Relaxed structures: P-3m1 Ta2C(0001) on P-3m1 MgO2H2(0001)

7 cells of Ta2C(0001) on 7 of MgO2H2(0001), with [4-510] along [5-4-10]; the film is strained by +0.5% and +0.5% in the plane and −0.3% along its normal. The learned potential PET-MAD placed the film on the substrate, for up to three pairs of terminations. DFT then relaxed up to 6 Å on each side of the interface, with the rest of the substrate held and the rest of the film rigid, and the same atoms of each slab alone.

The interface (21 C, 56 H, 28 Mg, 56 O and 42 Ta atoms), relaxed in r2SCAN+rVV10:
203
Lattice="-1.5599 8.1053 0 -6.2395 -5.4035 0 0 0 46.08" pbc="T T F"
H -6.228 -1.811 6.899
H -3.109 -1.811 6.899
H -4.668 0.891 6.899
H -1.549 0.891 6.899
H -6.228 3.593 6.899
H -3.109 3.593 6.899
H -1.549 6.295 6.899
O -6.234 -1.805 7.854
O -3.115 -1.805 7.854
O -4.675 0.896 7.854
O -1.555 0.896 7.854
O -6.234 3.598 7.854
O -3.115 3.598 7.854
O -1.555 6.3 7.854
Mg -4.675 -2.706 8.878
Mg -6.235 -0.004 8.878
Mg -3.115 -0.004 8.878
Mg -7.795 2.698 8.878
Mg -4.675 2.698 8.878
Mg -1.555 2.698 8.878
Mg -3.115 5.399 8.878
O -6.233 -3.607 9.924
O -4.673 -0.906 9.924
O -1.553 -0.906 9.924
O -6.233 1.796 9.924
O -3.113 1.796 9.924
O -4.673 4.498 9.924
O -1.553 4.498 9.924
H -6.237 -3.605 10.883
H -4.678 -0.904 10.883
H -1.558 -0.904 10.883
H -6.237 1.798 10.883
H -3.118 1.798 10.883
H -4.678 4.5 10.883
H -1.558 4.5 10.883
H -6.239 -1.801 11.504
H -3.12 -1.801 11.504
H -4.68 0.901 11.504
H -1.56 0.901 11.504
H -6.239 3.602 11.504
H -3.12 3.602 11.504
H -1.56 6.304 11.504
O -6.239 -1.801 12.469
O -3.12 -1.801 12.469
O -4.68 0.901 12.469
O -1.56 0.901 12.469
O -6.239 3.602 12.469
O -3.12 3.602 12.469
O -1.56 6.304 12.469
Mg -4.68 -2.702 13.506
Mg -6.239 0 13.506
Mg -3.12 0 13.506
Mg 0 0 13.506
Mg -4.68 2.702 13.506
Mg -1.56 2.702 13.506
Mg -3.12 5.404 13.506
O -6.239 -3.602 14.544
O -4.68 -0.901 14.544
O -1.56 -0.901 14.544
O -6.239 1.801 14.544
O -3.12 1.801 14.544
O -4.68 4.503 14.544
O -1.56 4.503 14.544
H -6.239 -3.602 15.509
H -4.68 -0.901 15.509
H -1.56 -0.901 15.509
H -6.239 1.801 15.509
H -3.12 1.801 15.509
H -4.68 4.503 15.509
H -1.56 4.503 15.509
H -6.239 -1.801 16.078
H -3.12 -1.801 16.078
H -4.68 0.901 16.078
H -1.56 0.901 16.078
H -6.239 3.602 16.078
H -3.12 3.602 16.078
H -1.56 6.304 16.078
O -6.239 -1.801 17.042
O -3.12 -1.801 17.042
O -4.68 0.901 17.042
O -1.56 0.901 17.042
O -6.239 3.602 17.042
O -3.12 3.602 17.042
O -1.56 6.304 17.042
Mg -4.68 -2.702 18.08
Mg -6.239 0 18.08
Mg -3.12 0 18.08
Mg 0 0 18.08
Mg -4.68 2.702 18.08
Mg -1.56 2.702 18.08
Mg -3.12 5.404 18.08
O -6.239 -3.602 19.118
O -4.68 -0.901 19.118
O -1.56 -0.901 19.118
O -6.239 1.801 19.118
O -3.12 1.801 19.118
O -4.68 4.503 19.118
O -1.56 4.503 19.118
H -6.3 -3.702 20.072
H -4.771 -0.944 20.074
H -1.522 -0.929 20.078
H -6.17 1.803 20.077
H -3.157 1.884 20.073
H -4.653 4.584 20.076
H -1.51 4.553 20.077
H -6.246 -1.911 20.648
H -6.25 3.654 20.615
H -3.135 -1.674 20.709
H -1.496 6.344 20.66
H -4.448 0.837 20.842
H -3.026 3.544 20.759
H -1.81 0.898 20.872
O -6.198 -1.792 21.601
O -6.277 3.615 21.576
O -1.532 6.299 21.619
O -3.093 -1.799 21.661
O -3.078 3.528 21.72
O -4.579 0.928 21.791
O -1.634 0.918 21.818
Mg -4.764 2.793 22.609
Mg -4.663 -2.708 22.697
Mg -6.215 0 22.694
Mg -1.434 2.74 22.725
Mg -3.077 5.386 22.699
Mg -1.556 8.079 22.707
Mg -3.098 -0.094 22.898
O -6.208 -3.63 23.703
O -4.709 -0.951 23.748
O -6.158 1.806 23.698
O -4.655 4.486 23.667
O -1.524 4.485 23.693
O -1.495 -0.959 23.754
H -4.259 1.465 24.559
O -3.28 1.542 24.584
H -6.359 1.953 24.647
H -1.318 4.494 24.649
H -4.6 4.632 24.633
H -6.083 -3.829 24.653
H -1.579 -1.218 24.694
H -4.96 -1.072 24.688
Ta -3.095 1.63 26.649
Ta -6.448 -2.586 26.928
Ta -3.543 -1.482 26.925
Ta -0.644 -0.31 26.927
Ta -6.032 0.481 26.937
Ta -5.595 3.564 26.918
Ta -2.654 4.739 26.935
C -4.66 -2.873 28.135
C -4.208 0.22 28.07
C -1.331 1.374 28.08
C -6.673 2.144 28.15
C -3.768 3.29 28.072
C -0.876 4.46 28.148
C -3.327 6.387 28.147
Ta -2.44 -0.027 29.325
Ta -4.859 1.876 29.32
Ta -2 3.024 29.33
Ta -5.778 -4.292 29.367
Ta -5.325 -1.204 29.364
Ta -4.438 4.959 29.366
Ta -1.544 6.129 29.381
Ta -6.442 -2.612 31.796
Ta -3.546 -1.454 31.796
Ta -0.649 -0.296 31.796
Ta -5.997 0.476 31.796
Ta -3.1 1.634 31.796
Ta -5.551 3.564 31.796
Ta -2.654 4.722 31.796
C -4.66 -2.868 33.042
C -4.214 0.22 33.042
C -1.317 1.378 33.042
C -6.665 2.15 33.042
C -3.768 3.308 33.042
C -0.871 4.466 33.042
C -3.323 6.395 33.042
Ta -5.773 -4.283 34.288
Ta -5.327 -1.195 34.288
Ta -2.43 -0.037 34.288
Ta -4.881 1.893 34.288
Ta -1.984 3.051 34.288
Ta -4.436 4.981 34.288
Ta -1.539 6.138 34.288
Ta -6.443 -2.607 36.702
Ta -3.546 -1.449 36.702
Ta -0.649 -0.292 36.702
Ta -5.997 0.48 36.702
Ta -3.1 1.638 36.702
Ta -5.552 3.568 36.702
Ta -2.655 4.726 36.702
C -4.66 -2.864 37.935
C -4.214 0.224 37.935
C -1.317 1.382 37.935
C -6.666 2.154 37.935
C -3.769 3.312 37.935
C -0.872 4.47 37.935
C -3.323 6.399 37.935
Ta -5.774 -4.282 39.191
Ta -5.328 -1.194 39.191
Ta -2.431 -0.036 39.191
Ta -4.882 1.894 39.191
Ta -1.985 3.052 39.191
Ta -4.436 4.982 39.191
Ta -1.54 6.14 39.191

The strained slab of P-3m1 Ta2C(0001) alone (21 C and 42 Ta atoms), relaxed in r2SCAN+rVV10:
63
Lattice="-1.5599 8.1053 0 -6.2395 -5.4035 0 0 0 25.6" pbc="T T F"
Ta -6.432 -2.621 6.651
Ta -3.535 -1.464 6.651
Ta -0.638 -0.306 6.651
Ta -5.987 0.466 6.651
Ta -3.089 1.624 6.651
Ta -5.541 3.554 6.651
Ta -2.644 4.712 6.651
C -4.642 -2.889 7.862
C -7.094 -0.959 7.862
C -4.197 0.199 7.862
C -1.3 1.357 7.862
C -6.648 2.129 7.862
C -3.751 3.287 7.862
C -3.305 6.374 7.862
Ta -5.755 -4.312 9.101
Ta -5.309 -1.224 9.101
Ta -2.413 -0.066 9.101
Ta -4.864 1.864 9.101
Ta -1.967 3.022 9.101
Ta -4.418 4.952 9.101
Ta -1.521 6.109 9.101
Ta -6.427 -2.621 11.555
Ta -3.53 -1.463 11.555
Ta -0.633 -0.305 11.555
Ta -5.981 0.467 11.555
Ta -3.084 1.625 11.555
Ta -5.535 3.555 11.555
Ta -2.638 4.713 11.555
C -4.644 -2.877 12.801
C -7.095 -0.947 12.801
C -4.198 0.211 12.801
C -1.301 1.369 12.801
C -6.649 2.141 12.801
C -3.752 3.299 12.801
C -3.307 6.386 12.801
Ta -5.757 -4.292 14.047
Ta -5.311 -1.204 14.047
Ta -2.414 -0.046 14.047
Ta -4.865 1.884 14.047
Ta -1.968 3.042 14.047
Ta -4.42 4.971 14.047
Ta -1.523 6.129 14.047
Ta -6.427 -2.616 16.46
Ta -3.53 -1.458 16.46
Ta -0.633 -0.3 16.46
Ta -5.981 0.471 16.46
Ta -3.084 1.629 16.46
Ta -5.536 3.559 16.46
Ta -2.639 4.717 16.46
C -4.644 -2.873 17.693
C -7.095 -0.943 17.693
C -4.199 0.215 17.693
C -1.302 1.373 17.693
C -6.65 2.145 17.693
C -3.753 3.303 17.693
C -3.307 6.39 17.693
Ta -5.758 -4.29 18.949
Ta -5.312 -1.203 18.949
Ta -2.415 -0.045 18.949
Ta -4.866 1.885 18.949
Ta -1.969 3.043 18.949
Ta -4.421 4.973 18.949
Ta -1.524 6.131 18.949
